Relaxed point defects in CaEr2S4 (Pnma)

Each is one defect in a periodic cell, named by the atoms that it adds and removes. Nearby atoms may have rearranged, and its site needn't be the most stable one. Unless it was free, the lattice is the bulk crystal's, which may come from another functional.

P in place of one S atom (Ca12Er24PS47, charge +1), relaxed in r2SCAN:
84
Lattice="0 -11.5844 0 -12.8706 0 0 0 0 -13.0338" pbc="T T T"
S -3.306 -10.621 -12.683
S -3.309 -6.75 -12.694
S -3.313 -2.905 -12.692
Ca -11.177 -10.62 -11.97
Ca -11.174 -6.76 -11.993
Ca -11.183 -2.897 -11.999
Er -4.988 -8.655 -11.897
Er -5.071 -4.83 -11.936
Er -4.993 -0.997 -11.9
S -0.361 -8.684 -11.511
S -6.885 -6.777 -11.513
S -0.367 -4.83 -11.528
S -6.882 -2.882 -11.514
S -0.362 -0.969 -11.511
S -6.808 -10.616 -11.351
Er -1.859 -10.619 -10.398
Er -1.867 -6.751 -10.405
Er -1.864 -2.906 -10.407
S -10.078 -4.826 -9.96
S -10.058 -8.755 -9.869
S -10.056 -0.893 -9.865
S -3.591 -8.683 -9.601
S -3.623 -4.826 -9.63
S -3.592 -0.974 -9.604
Er -8.338 -6.751 -9.166
Er -8.335 -2.903 -9.166
Er -8.298 -10.615 -9.014
S -0.461 -10.617 -8.06
S -6.79 -8.659 -8.071
S -6.827 -4.829 -8.077
S -6.794 -0.989 -8.072
S -0.474 -6.731 -8.048
S -0.475 -2.922 -8.046
Ca -4.739 -10.618 -7.582
Er -11.561 -8.648 -7.588
Ca -4.736 -6.743 -7.607
Er -11.499 -4.824 -7.612
Ca -4.743 -2.907 -7.607
Er -11.564 -1.002 -7.588
S -9.767 -6.736 -6.879
S -9.767 -2.915 -6.88
P -9.875 -10.621 -6.468
S -3.156 -8.686 -6.168
S -3.154 -4.823 -6.176
S -3.156 -0.965 -6.172
Ca -8.032 -8.58 -5.516
Ca -8.118 -4.825 -5.464
Ca -8.03 -1.072 -5.513
Er -1.425 -10.619 -5.445
Er -1.426 -6.735 -5.432
Er -1.426 -2.914 -5.43
S -12.523 -8.66 -5.002
S -6.029 -6.735 -4.964
S -12.454 -4.825 -4.988
S -6.027 -2.917 -4.963
S -12.524 -0.992 -5.001
S -6.081 -10.617 -4.926
S -9.665 -10.619 -4.292
Er -4.554 -8.689 -3.862
Er -4.542 -4.826 -3.856
Er -4.552 -0.96 -3.866
S -9.225 -6.77 -3.44
S -9.227 -2.887 -3.438
S -2.805 -10.617 -3.093
S -2.804 -6.758 -3.085
S -2.807 -2.893 -3.084
Er -11.052 -8.636 -2.739
Er -10.962 -4.83 -2.677
Er -11.054 -1.018 -2.741
S -12.439 -10.619 -1.596
S -12.474 -6.759 -1.575
S -12.472 -2.898 -1.578
S -5.982 -8.708 -1.491
S -5.995 -4.825 -1.527
S -5.976 -0.95 -1.498
Ca -1.684 -8.697 -1.094
Er -7.797 -6.762 -1.114
Ca -1.69 -4.827 -1.1
Er -7.797 -2.888 -1.114
Ca -1.683 -0.959 -1.095
Er -7.654 -10.626 -0.764
S -9.536 -8.762 -0.472
S -9.543 -0.896 -0.472
S -9.547 -4.824 -0.369

P in place of one S atom (Ca12Er24PS47, charge +3), relaxed in r2SCAN:
84
Lattice="0 -11.5844 0 -12.8706 0 0 0 0 -13.0338" pbc="T T T"
S -3.261 -10.609 -12.715
S -3.305 -6.728 -12.713
S -3.302 -2.878 -12.737
Ca -11.144 -10.561 -12.012
Er -5.014 -8.64 -11.986
Ca -11.204 -6.725 -11.979
Er -5.073 -4.823 -11.955
Ca -11.144 -2.905 -12.044
Er -5.008 -0.954 -12.007
S -6.809 -10.591 -11.588
S -0.373 -8.671 -11.452
S -0.391 -4.805 -11.496
S -6.848 -2.855 -11.497
S -6.869 -6.76 -11.449
S -0.27 -0.97 -11.186
Er -1.964 -10.561 -10.387
Er -1.919 -6.736 -10.428
Er -2 -2.943 -10.425
S -9.846 -0.885 -10.149
S -10.091 -4.773 -9.867
S -10.062 -8.791 -9.804
S -3.678 -8.66 -9.609
S -3.698 -4.834 -9.612
S -3.694 -0.951 -9.627
Er -8.124 -10.582 -9.381
Er -8.279 -2.854 -9.21
Er -8.359 -6.739 -9.101
Er -11.968 -1.091 -8.636
S -0.514 -10.56 -8.063
S -0.656 -3.072 -8.075
S -6.905 -8.717 -7.957
S -0.513 -6.739 -8.044
S -6.897 -4.777 -7.988
S -6.953 -0.892 -7.936
Er -11.654 -8.577 -7.655
Ca -4.751 -10.604 -7.552
Ca -4.763 -6.745 -7.587
Er -11.577 -4.852 -7.59
Ca -4.766 -2.877 -7.583
S -10.051 -2.655 -7.008
S -9.817 -6.773 -6.83
P -10.594 -0.697 -6.284
S -3.088 -8.67 -6.16
S -3.071 -0.958 -6.18
S -3.111 -4.852 -6.147
Er -1.4 -10.58 -5.45
Er -1.366 -6.754 -5.354
Ca -8.06 -4.833 -5.352
Er -1.428 -2.95 -5.447
Ca -7.997 -8.562 -5.282
Ca -7.93 -0.96 -5.175
S -12.362 -8.735 -5.044
S -5.983 -6.728 -4.951
S -12.417 -4.799 -4.981
S -5.976 -2.899 -4.951
S -12.315 -0.986 -5.014
S -5.981 -10.579 -4.925
Er -4.465 -0.949 -3.862
Er -4.478 -8.67 -3.831
Er -4.501 -4.814 -3.819
S -9.213 -10.536 -3.492
S -9.207 -2.897 -3.463
S -9.203 -6.721 -3.398
S -2.717 -10.614 -3.1
S -2.754 -6.747 -3.06
S -2.731 -2.876 -3.097
Er -10.961 -8.647 -2.629
Er -10.961 -4.804 -2.633
Er -10.9 -0.938 -2.624
S -12.457 -6.732 -1.559
S -5.983 -0.95 -1.582
S -12.442 -10.618 -1.545
S -5.977 -8.635 -1.545
S -5.989 -4.813 -1.522
S -12.445 -2.84 -1.549
Er -7.77 -10.578 -1.169
Ca -1.631 -8.668 -1.056
Ca -1.647 -4.807 -1.072
Er -7.782 -2.878 -1.101
Ca -1.651 -0.944 -1.113
Er -7.802 -6.729 -1.045
S -9.493 -0.924 -0.394
S -9.531 -8.67 -0.33
S -9.54 -4.796 -0.332

P in place of one S atom (Ca12Er24PS47, charge +2, atomic moments summing to 0.5 μB), relaxed in r2SCAN:
84
Lattice="0 -11.5844 0 -12.8706 0 0 0 0 -13.0338" pbc="T T T"
S -3.34 -10.62 -12.741
S -3.367 -6.723 -12.641
S -3.369 -2.931 -12.641
Ca -11.184 -6.75 -11.951
Er -5.083 -8.697 -11.923
Er -5.112 -4.827 -11.888
Ca -11.187 -2.902 -11.948
Er -5.084 -0.955 -11.922
Ca -11.094 -10.618 -11.712
S -6.912 -10.617 -11.524
S -0.37 -8.71 -11.528
S -6.911 -6.782 -11.501
S -0.391 -4.829 -11.475
S -6.91 -2.872 -11.499
S -0.37 -0.943 -11.526
Er -1.923 -10.618 -10.445
Er -1.883 -6.758 -10.376
Er -1.882 -2.898 -10.375
S -10.012 -8.681 -9.939
S -10.054 -4.828 -9.931
S -10.013 -0.973 -9.938
S -3.629 -8.695 -9.607
S -3.623 -4.827 -9.595
S -3.628 -0.959 -9.608
Er -8.261 -10.619 -9.133
Er -8.3 -6.742 -9.142
Er -8.3 -2.914 -9.141
S -0.363 -10.618 -8.16
S -0.437 -6.763 -8.05
S -6.797 -8.683 -8.03
S -6.793 -4.828 -8.048
S -0.439 -2.892 -8.048
S -6.799 -0.971 -8.03
Er -11.444 -8.664 -7.653
Er -11.446 -0.99 -7.652
Ca -4.742 -10.619 -7.564
Ca -4.723 -6.756 -7.6
Er -11.489 -4.827 -7.621
Ca -4.726 -2.897 -7.599
S -9.737 -10.621 -6.875
S -9.737 -6.753 -6.86
S -9.738 -2.901 -6.859
S -3.113 -8.726 -6.103
S -3.116 -4.825 -6.144
S -3.115 -0.929 -6.103
Er -1.264 -10.621 -5.645
Ca -8.131 -8.701 -5.452
Ca -8.135 -4.827 -5.46
Er -1.368 -6.753 -5.43
Er -1.368 -2.9 -5.428
Ca -8.13 -0.954 -5.449
S -12.397 -8.679 -5.055
S -12.395 -0.976 -5.053
S -6.047 -6.755 -4.961
S -12.429 -4.826 -4.989
S -6.047 -2.901 -4.961
S -5.978 -10.619 -4.853
Er -4.6 -8.57 -3.862
Er -4.6 -1.086 -3.862
Er -4.546 -4.828 -3.839
S -9.353 -10.618 -3.421
S -9.226 -6.742 -3.433
S -9.226 -2.91 -3.431
S -2.805 -6.747 -3.078
S -2.805 -2.909 -3.077
S -2.183 -10.621 -2.975
Er -10.993 -8.563 -2.733
Er -10.992 -1.09 -2.732
Er -10.991 -4.827 -2.644
P -0.179 -10.619 -2.253
S -6.018 -8.697 -1.527
S -12.495 -6.722 -1.544
S -6.033 -4.825 -1.516
S -12.493 -2.93 -1.544
S -6.014 -0.958 -1.528
Er -7.873 -10.622 -1.117
Er -7.835 -6.76 -1.063
Er -7.835 -2.891 -1.061
Ca -1.749 -8.491 -0.962
Ca -1.702 -4.826 -1.035
Ca -1.746 -1.164 -0.959
S -9.671 -8.731 -0.393
S -9.674 -0.923 -0.391
S -9.566 -4.824 -0.344

P in place of one S atom (Ca24Er48PS95, charge -1), relaxed in r2SCAN:
168
Lattice="-12.8706 -11.5844 0 12.8706 -11.5844 0 0 -11.5844 13.0338" pbc="T T T"
S -3.313 -18.343 0.349
S -3.318 -14.478 0.345
S 9.557 -14.479 0.349
S -3.313 -10.619 0.346
S 9.556 -10.619 0.349
S -3.318 -6.76 0.345
Ca 1.695 -22.203 1.111
Ca 1.687 -18.349 1.095
Er -5.055 -16.412 1.086
Er 7.815 -16.411 1.086
Ca 1.684 -14.483 1.089
Er 7.817 -12.55 1.087
Er -5.066 -12.542 1.096
Ca 1.686 -10.619 1.087
Er -5.066 -8.696 1.095
Er 7.817 -8.688 1.087
Ca 1.684 -6.755 1.088
Ca 1.688 -2.889 1.095
S -0.397 -24.131 1.541
S -0.397 -20.276 1.541
S -6.868 -18.346 1.542
S 6.002 -18.336 1.533
S -0.39 -16.414 1.546
S -6.869 -14.487 1.533
S 6.003 -14.477 1.541
S -0.386 -12.551 1.546
S -6.871 -10.618 1.534
S -0.387 -8.687 1.546
S -0.39 -4.823 1.546
S 6.005 -10.619 1.552
Er -1.889 -14.482 2.64
Er -1.885 -10.619 2.64
Er -1.889 -6.756 2.64
Er -1.884 -22.203 2.656
Er -1.882 -18.345 2.655
Er 10.988 -14.477 2.656
S 2.794 -20.246 3.087
S -10.074 -16.423 3.102
S 2.796 -16.399 3.102
S -10.076 -12.577 3.087
S 2.798 -12.544 3.111
S 2.797 -8.694 3.111
S -3.642 -20.272 3.417
S -3.637 -16.411 3.415
S 9.233 -16.411 3.415
S 9.229 -12.55 3.417
S -3.624 -12.548 3.416
S -3.624 -8.689 3.415
Er -8.328 -18.342 3.886
Er 4.54 -18.347 3.884
Er -8.331 -14.476 3.884
Er 4.543 -14.481 3.885
Er 4.545 -10.619 3.889
Er 4.491 -22.203 3.96
S -0.446 -26.067 4.988
S -0.474 -22.203 4.991
S -6.829 -20.275 4.984
S 6.068 -20.252 4.953
S -0.446 -18.34 4.988
S -6.826 -16.42 4.977
S 6.045 -16.402 4.976
S -0.437 -14.474 4.985
S -6.802 -12.571 4.953
S 6.042 -12.548 4.984
S -0.433 -10.619 4.987
S -0.438 -6.764 4.985
Ca -4.747 -22.203 5.441
Ca -4.753 -18.344 5.442
Ca 8.112 -18.341 5.44
Er -11.499 -16.397 5.431
Er 1.372 -16.425 5.431
Ca -4.759 -14.481 5.44
Ca 8.118 -14.478 5.441
Er 1.378 -12.553 5.44
Ca -4.765 -10.619 5.436
Er 1.377 -8.685 5.44
Er 1.416 -24.089 5.459
Er 1.416 -20.317 5.459
P 3.099 -22.203 6.244
S -9.757 -18.346 6.18
S 3.118 -18.314 6.177
S -9.752 -14.508 6.177
S 3.114 -14.476 6.179
S 3.115 -10.619 6.183
S -3.131 -24.135 6.863
S -3.131 -20.272 6.863
S 9.751 -20.273 6.864
S -3.128 -16.405 6.863
S 9.742 -16.418 6.864
S -3.12 -12.549 6.864
Er -1.381 -26.063 7.589
Ca 4.742 -24.122 7.57
Er -1.375 -22.203 7.6
Ca -8.123 -20.272 7.606
Ca 4.742 -20.285 7.57
Er -1.38 -18.344 7.588
Er 11.488 -18.34 7.603
Ca -8.127 -16.405 7.596
Ca 4.744 -16.417 7.595
Er -1.382 -14.482 7.603
Ca 4.748 -12.55 7.606
Er -1.384 -10.619 7.605
S 0.43 -27.998 8.059
S 0.396 -24.149 8.094
S -6.048 -22.203 8.065
S 6.837 -22.203 8.067
S 0.397 -20.258 8.093
S -6.051 -18.341 8.068
S 6.824 -18.339 8.07
S 0.43 -16.409 8.059
S -6.046 -14.483 8.07
S 6.82 -14.482 8.067
S 0.43 -12.549 8.059
S 0.43 -8.689 8.059
Er -4.545 -24.135 9.159
Er -4.545 -20.272 9.16
Er 8.318 -20.273 9.158
Er -4.548 -16.409 9.158
Er 8.322 -16.413 9.159
Er -4.552 -12.549 9.158
S 3.633 -26.069 9.629
S -9.235 -22.203 9.627
S -9.239 -18.341 9.624
S 3.633 -18.338 9.629
S 3.632 -14.481 9.624
S 3.645 -22.203 9.667
S -2.802 -26.069 9.933
S -2.804 -22.204 9.936
S 10.074 -22.203 9.938
S -2.802 -18.338 9.933
S 10.071 -18.343 9.936
S -2.799 -14.479 9.936
Er 1.885 -27.992 10.4
Er 1.892 -24.129 10.393
Er -10.982 -20.274 10.402
Er 1.892 -20.278 10.393
Er 1.885 -16.415 10.4
Er 1.889 -12.548 10.402
S 0.389 -29.927 11.497
S 0.393 -26.067 11.506
S -6.002 -24.139 11.502
S 6.866 -24.134 11.506
S 0.394 -22.203 11.51
S -6.001 -20.267 11.502
S 6.866 -20.273 11.506
S 0.393 -18.34 11.505
S -6.004 -16.41 11.502
S 6.867 -16.413 11.502
S 0.39 -14.48 11.498
S 0.394 -10.619 11.505
Ca -1.681 -24.135 11.948
Ca -1.68 -20.272 11.948
Ca -1.682 -31.858 11.958
Ca -1.686 -27.993 11.956
Er -7.816 -26.065 11.955
Er 5.051 -26.064 11.954
Er -7.807 -22.203 11.969
Er 5.051 -22.203 11.968
Er -7.816 -18.342 11.954
Er 5.051 -18.343 11.954
Ca -1.686 -16.413 11.956
Ca -1.682 -12.549 11.959
S 3.314 -27.998 12.695
S -9.555 -24.133 12.691
S 3.313 -24.14 12.705
S -9.555 -20.273 12.69
S 3.313 -20.266 12.705
S 3.313 -16.409 12.695

P in place of one S atom (Ca24Er48PS95, atomic moments summing to 0.6 μB), relaxed in r2SCAN:
168
Lattice="-12.8706 -11.5844 0 12.8706 -11.5844 0 0 -11.5844 13.0338" pbc="T T T"
S -3.313 -18.343 0.338
S -3.313 -14.482 0.342
S 9.557 -14.48 0.339
S -3.313 -10.619 0.344
S 9.554 -10.619 0.333
S -3.313 -6.756 0.341
Ca 1.686 -22.203 1.089
Ca 1.685 -18.339 1.079
Er -5.054 -16.414 1.082
Er 7.816 -16.409 1.082
Ca 1.688 -14.481 1.073
Er -5.047 -12.555 1.089
Er 7.814 -12.549 1.077
Ca 1.691 -10.619 1.069
Er -5.048 -8.683 1.09
Er 7.814 -8.689 1.077
Ca 1.688 -6.758 1.073
Ca 1.685 -2.898 1.079
S -0.384 -24.137 1.547
S -0.384 -20.27 1.546
S 6.004 -18.341 1.535
S -0.387 -16.413 1.539
S -6.866 -14.482 1.535
S 6.001 -14.478 1.527
S -0.383 -12.551 1.538
S 5.996 -10.619 1.513
S -0.383 -8.688 1.538
S 6.001 -6.761 1.528
S -0.387 -4.825 1.539
S -6.867 -10.619 1.553
Er -1.894 -22.204 2.638
Er -1.891 -18.341 2.638
Er -1.882 -14.482 2.637
Er 10.98 -14.482 2.639
Er -1.88 -10.619 2.638
Er -1.882 -6.756 2.637
S 2.818 -20.301 3.129
S -10.067 -16.411 3.096
S 2.804 -16.413 3.095
S -10.053 -12.522 3.128
S 2.803 -12.549 3.096
S 2.802 -8.69 3.096
S -3.642 -20.27 3.407
S -3.636 -16.41 3.411
S 9.235 -16.413 3.411
S 9.229 -12.553 3.407
S -3.623 -12.55 3.415
S -3.623 -8.688 3.414
Er 4.6 -22.204 3.88
Er -8.322 -18.345 3.874
Er 4.55 -18.337 3.886
Er -8.321 -14.486 3.886
Er 4.549 -14.478 3.873
Er 4.551 -10.619 3.868
S -0.453 -26.094 4.985
S -0.473 -22.204 4.972
S -6.822 -20.275 4.969
S 6.075 -20.263 4.961
S -0.454 -18.314 4.985
S -6.82 -16.416 4.971
S 6.051 -16.406 4.97
S -0.435 -14.469 4.981
S -6.795 -12.56 4.961
S 6.049 -12.548 4.968
S -0.429 -10.619 4.982
S -0.435 -6.769 4.981
Er 1.35 -24.144 5.424
Ca -4.747 -22.204 5.433
Er 1.35 -20.263 5.425
Ca -4.748 -18.343 5.436
Ca 8.133 -18.336 5.434
Er -11.489 -16.42 5.429
Er 1.382 -16.403 5.429
Ca -4.738 -14.487 5.434
Ca 8.123 -14.48 5.436
Er 1.384 -12.549 5.429
Ca -4.73 -10.619 5.444
Er 1.384 -8.689 5.43
S -9.745 -18.35 6.17
S 3.114 -18.32 6.165
S -9.757 -14.503 6.164
S 3.125 -14.473 6.169
S 3.125 -10.619 6.168
P 3.093 -22.204 6.294
S -3.123 -24.138 6.858
S -3.123 -20.269 6.859
S 9.763 -20.272 6.86
S -3.118 -16.406 6.861
S 9.753 -16.416 6.861
S -3.108 -12.55 6.86
Er -1.383 -26.072 7.6
Ca 4.79 -24.167 7.574
Er -1.385 -22.204 7.587
Ca -8.113 -20.275 7.592
Ca 4.79 -20.24 7.575
Er -1.384 -18.336 7.6
Er 11.5 -18.342 7.602
Ca -8.115 -16.416 7.59
Ca 4.755 -16.407 7.59
Er -1.371 -14.48 7.602
Ca 4.758 -12.548 7.592
Er -1.368 -10.619 7.603
S 0.424 -24.138 8.047
S 0.424 -20.27 8.047
S 0.438 -27.996 8.052
S -6.042 -22.204 8.056
S 6.845 -22.203 8.064
S -6.042 -18.343 8.06
S 6.844 -18.334 8.054
S 0.438 -16.411 8.052
S -6.027 -14.489 8.054
S 6.829 -14.48 8.059
S 0.443 -12.549 8.053
S 0.443 -8.688 8.053
Er -4.544 -24.133 9.156
Er -4.544 -20.274 9.156
Er 8.337 -20.273 9.154
Er -4.54 -16.413 9.157
Er 8.331 -16.409 9.156
Er -4.534 -12.549 9.154
S 3.642 -26.072 9.614
S -9.229 -22.203 9.623
S 3.619 -22.204 9.564
S -9.229 -18.348 9.619
S 3.641 -18.335 9.615
S 3.642 -14.474 9.619
S -2.797 -26.064 9.932
S -2.798 -22.204 9.927
S 10.083 -22.203 9.931
S -2.798 -18.343 9.932
S 10.08 -18.34 9.931
S -2.79 -14.481 9.931
Er 1.896 -28.001 10.39
Er 1.888 -24.142 10.376
Er -10.978 -20.274 10.397
Er 1.888 -20.266 10.376
Er 1.896 -16.406 10.39
Er 1.893 -12.548 10.396
S 0.395 -29.929 11.49
S 0.396 -26.068 11.484
S -5.998 -24.131 11.504
S 6.872 -24.135 11.49
S 0.397 -22.203 11.483
S -5.999 -20.276 11.505
S 6.872 -20.273 11.49
S 0.395 -18.34 11.484
S -5.998 -16.413 11.497
S 6.873 -16.41 11.496
S 0.395 -14.478 11.491
S 0.396 -10.619 11.496
Er -7.811 -26.065 11.95
Er 5.06 -26.067 11.941
Er 5.061 -22.203 11.922
Er 5.06 -18.341 11.941
Ca -1.678 -31.857 11.954
Ca -1.678 -27.997 11.953
Ca -1.678 -24.134 11.951
Er -7.814 -22.203 11.951
Ca -1.678 -20.273 11.951
Er -7.811 -18.342 11.95
Ca -1.678 -16.41 11.953
Ca -1.678 -12.55 11.954
S 3.32 -27.995 12.688
S -9.552 -24.134 12.7
S 3.321 -24.128 12.67
S -9.552 -20.272 12.7
S 3.321 -20.279 12.67
S 3.321 -16.413 12.688

One S vacancy (Ca12Er24S47, charge +2), relaxed in r2SCAN:
83
Lattice="0 -11.5844 0 -12.8706 0 0 0 0 -13.0338" pbc="T T T"
S -3.37 -10.619 -12.691
S -3.363 -6.741 -12.656
S -3.365 -2.915 -12.657
Ca -11.195 -6.764 -11.967
Ca -11.197 -2.889 -11.966
Er -5.102 -8.697 -11.901
Er -5.09 -4.828 -11.883
Er -5.103 -0.955 -11.902
Ca -11.092 -10.618 -11.691
S -0.392 -8.73 -11.63
S -0.392 -0.924 -11.628
S -6.939 -10.618 -11.515
S -6.917 -6.765 -11.488
S -0.391 -4.828 -11.528
S -6.915 -2.889 -11.49
Er -1.894 -10.619 -10.428
Er -1.867 -6.765 -10.397
Er -1.867 -2.89 -10.397
S -10.071 -8.688 -9.909
S -10.076 -4.828 -9.927
S -10.071 -0.968 -9.909
S -3.609 -8.692 -9.618
S -3.593 -4.827 -9.608
S -3.61 -0.963 -9.618
Er -8.293 -10.62 -9.123
Er -8.334 -6.748 -9.139
Er -8.332 -2.909 -9.14
S -0.403 -10.619 -8.095
S -6.792 -8.683 -8.081
S -6.797 -4.829 -8.085
S -6.793 -0.972 -8.081
S -0.425 -6.774 -8.049
S -0.425 -2.883 -8.048
Ca -4.73 -10.619 -7.595
Er -11.473 -8.691 -7.576
Ca -4.719 -6.755 -7.595
Er -11.489 -4.829 -7.606
Ca -4.721 -2.899 -7.595
Er -11.475 -0.964 -7.576
S -9.729 -10.621 -6.841
S -9.741 -6.76 -6.838
S -9.742 -2.896 -6.84
S -3.112 -8.694 -6.157
S -3.106 -4.826 -6.15
S -3.114 -0.962 -6.158
Er -1.382 -10.622 -5.487
Ca -8.053 -8.693 -5.505
Ca -8.071 -4.829 -5.498
Ca -8.053 -0.965 -5.505
Er -1.376 -6.754 -5.421
Er -1.376 -2.9 -5.42
S -6.026 -6.771 -4.976
S -12.426 -4.827 -4.982
S -6.026 -2.885 -4.975
S -6.029 -10.62 -4.934
S -12.444 -8.718 -4.945
S -12.441 -0.939 -4.945
Er -4.536 -8.684 -3.861
Er -4.565 -4.828 -3.866
Er -4.535 -0.971 -3.862
S -9.333 -10.617 -3.418
S -9.169 -6.694 -3.429
S -9.168 -2.958 -3.43
S -2.812 -6.747 -3.084
S -2.813 -2.909 -3.083
S -2.645 -10.619 -3.046
Er -10.837 -8.489 -2.794
Er -10.834 -1.164 -2.794
Er -11.019 -4.825 -2.629
S -12.494 -6.807 -1.598
S -12.495 -2.843 -1.598
S -6.018 -8.689 -1.52
S -6.017 -4.823 -1.506
S -6.014 -0.969 -1.522
Er -7.843 -10.624 -1.107
Ca -1.889 -8.571 -1.058
Ca -1.718 -4.827 -1.076
Ca -1.889 -1.082 -1.057
Er -7.804 -6.748 -1.028
Er -7.807 -2.902 -1.029
S -9.665 -8.728 -0.405
S -9.67 -0.925 -0.404
S -9.589 -4.825 -0.344

One Ca vacancy (Ca11Er24S48, charge -2), loosely relaxed in r2SCAN:
83
Lattice="0 -11.5844 0 -12.8706 0 0 0 0 -13.0338" pbc="T T T"
S -3.302 -10.618 -12.686
S -3.326 -6.747 -12.706
S -3.331 -2.904 -12.706
Er -5.059 -4.828 -11.953
Er -5.041 -8.684 -11.949
Ca -11.185 -6.852 -11.949
Ca -11.188 -2.796 -11.947
Er -5.044 -0.963 -11.95
S -6.84 -10.614 -11.476
S -0.424 -8.635 -11.488
S -6.86 -6.756 -11.489
S -0.38 -4.828 -11.489
S -6.857 -2.897 -11.489
S -0.423 -1.012 -11.488
Er -1.778 -10.617 -10.43
Er -1.889 -6.761 -10.409
Er -1.886 -2.888 -10.412
S -10.06 -8.623 -9.894
S -10.064 -4.827 -9.921
S -10.06 -1.029 -9.894
S -3.632 -8.698 -9.617
S -3.665 -4.823 -9.619
S -3.633 -0.955 -9.618
Er -8.407 -10.618 -9.219
Er -8.335 -6.762 -9.139
Er -8.335 -2.89 -9.14
S -6.838 -8.701 -8.057
S -6.84 -0.951 -8.055
S -0.447 -10.619 -8.011
S -0.439 -6.739 -8.05
S -6.821 -4.826 -8.026
S -0.444 -2.911 -8.049
Ca -4.75 -10.618 -7.63
Er -11.489 -8.681 -7.639
Ca -4.755 -6.769 -7.609
Er -11.477 -4.823 -7.602
Ca -4.757 -2.88 -7.608
Er -11.49 -0.973 -7.64
S -9.764 -10.621 -6.866
S -9.754 -6.745 -6.834
S -9.751 -2.905 -6.834
S -3.113 -8.704 -6.16
S -3.116 -4.825 -6.175
S -3.112 -0.947 -6.161
Er -1.334 -10.619 -5.357
Ca -8.125 -8.692 -5.443
Er -1.375 -6.773 -5.439
Ca -8.127 -4.826 -5.421
Er -1.375 -2.879 -5.438
Ca -8.124 -0.962 -5.441
S -6.042 -10.618 -4.993
S -12.403 -8.662 -5.002
S -6.043 -6.757 -4.977
S -12.45 -4.825 -4.976
S -6.043 -2.895 -4.975
S -12.401 -0.989 -5.002
Er -4.555 -8.69 -3.866
Er -4.544 -4.825 -3.871
Er -4.555 -0.962 -3.867
S -9.215 -10.617 -3.414
S -9.233 -6.745 -3.431
S -9.232 -2.905 -3.43
S -2.851 -10.619 -3.088
S -2.796 -6.754 -3.104
S -2.796 -2.897 -3.104
Er -10.973 -8.711 -2.597
Er -10.969 -4.825 -2.627
Er -10.972 -0.939 -2.598
S -12.563 -10.618 -1.739
S -6.006 -8.711 -1.529
S -12.482 -6.752 -1.547
S -5.999 -4.823 -1.545
S -12.48 -2.897 -1.547
S -6 -0.942 -1.532
Er -7.83 -6.772 -1.091
Ca -1.671 -4.824 -1.061
Er -7.829 -2.872 -1.09
Er -7.893 -10.622 -1.01
Ca -1.651 -8.694 -1.043
Ca -1.65 -0.958 -1.041
S -9.527 -8.653 -0.356
S -9.534 -1 -0.356
S -9.547 -4.821 -0.337

One Er vacancy (Ca12Er23S48, charge -3), relaxed in r2SCAN:
83
Lattice="0 -11.5844 0 -12.8706 0 0 0 0 -13.0338" pbc="T T T"
S -3.264 -10.622 -12.715
S -3.285 -6.743 -12.692
S -3.286 -2.911 -12.693
Ca -11.066 -10.619 -12.053
Er -5.089 -8.728 -12.04
Ca -11.166 -6.764 -12.025
Er -5.059 -4.825 -12.002
Ca -11.171 -2.889 -12.021
Er -5.091 -0.928 -12.041
S -0.374 -8.69 -11.496
S -6.848 -6.76 -11.474
S -0.367 -4.83 -11.491
S -6.851 -2.895 -11.471
S -0.377 -0.962 -11.494
S -6.677 -10.619 -11.211
Er -1.884 -10.617 -10.417
Er -1.884 -6.764 -10.416
Er -1.884 -2.894 -10.418
S -10.065 -8.689 -9.909
S -10.066 -4.829 -9.924
S -10.065 -0.963 -9.908
S -3.62 -8.672 -9.634
S -3.64 -4.828 -9.633
S -3.617 -0.982 -9.636
Er -8.299 -10.619 -9.153
Er -8.33 -6.768 -9.155
Er -8.333 -2.887 -9.155
S -0.437 -10.623 -8.065
S -0.433 -6.748 -8.062
S -0.438 -2.904 -8.063
S -6.855 -8.661 -7.978
S -6.838 -4.826 -8.05
S -6.858 -0.994 -7.978
Ca -4.781 -10.62 -7.664
Er -11.496 -8.693 -7.592
Ca -4.76 -6.762 -7.603
Er -11.49 -4.823 -7.598
Ca -4.76 -2.889 -7.603
Er -11.495 -0.966 -7.591
S -9.779 -10.622 -6.884
S -9.763 -6.754 -6.85
S -9.758 -2.9 -6.847
S -3.144 -8.688 -6.18
S -3.144 -4.826 -6.177
S -3.142 -0.967 -6.18
Er -1.398 -10.619 -5.444
Ca -8.158 -8.724 -5.363
Er -1.399 -6.766 -5.44
Ca -8.118 -4.829 -5.415
Er -1.399 -2.89 -5.44
Ca -8.156 -0.932 -5.359
S -6.041 -10.618 -4.998
S -12.466 -8.68 -4.985
S -6.049 -6.754 -4.984
S -12.447 -4.828 -4.994
S -6.049 -2.902 -4.984
S -12.467 -0.974 -4.986
Er -4.596 -8.694 -3.815
Er -4.581 -4.827 -3.844
Er -4.598 -0.96 -3.816
S -9.374 -10.619 -3.56
S -9.229 -6.754 -3.43
S -9.23 -2.902 -3.427
S -2.792 -10.621 -3.119
S -2.801 -6.746 -3.123
S -2.801 -2.908 -3.124
Er -10.908 -8.732 -2.592
Er -10.968 -4.829 -2.615
Er -10.909 -0.92 -2.592
S -12.515 -6.741 -1.586
S -12.511 -2.915 -1.587
S -12.505 -10.619 -1.542
S -5.894 -8.628 -1.533
S -6.044 -4.829 -1.531
S -5.892 -1.027 -1.535
Ca -1.684 -8.681 -1.094
Er -7.815 -6.883 -1.077
Ca -1.678 -4.826 -1.087
Er -7.812 -2.772 -1.076
Ca -1.681 -0.975 -1.093
S -9.528 -4.824 -0.358
S -9.612 -8.626 -0.314
S -9.613 -1.031 -0.314
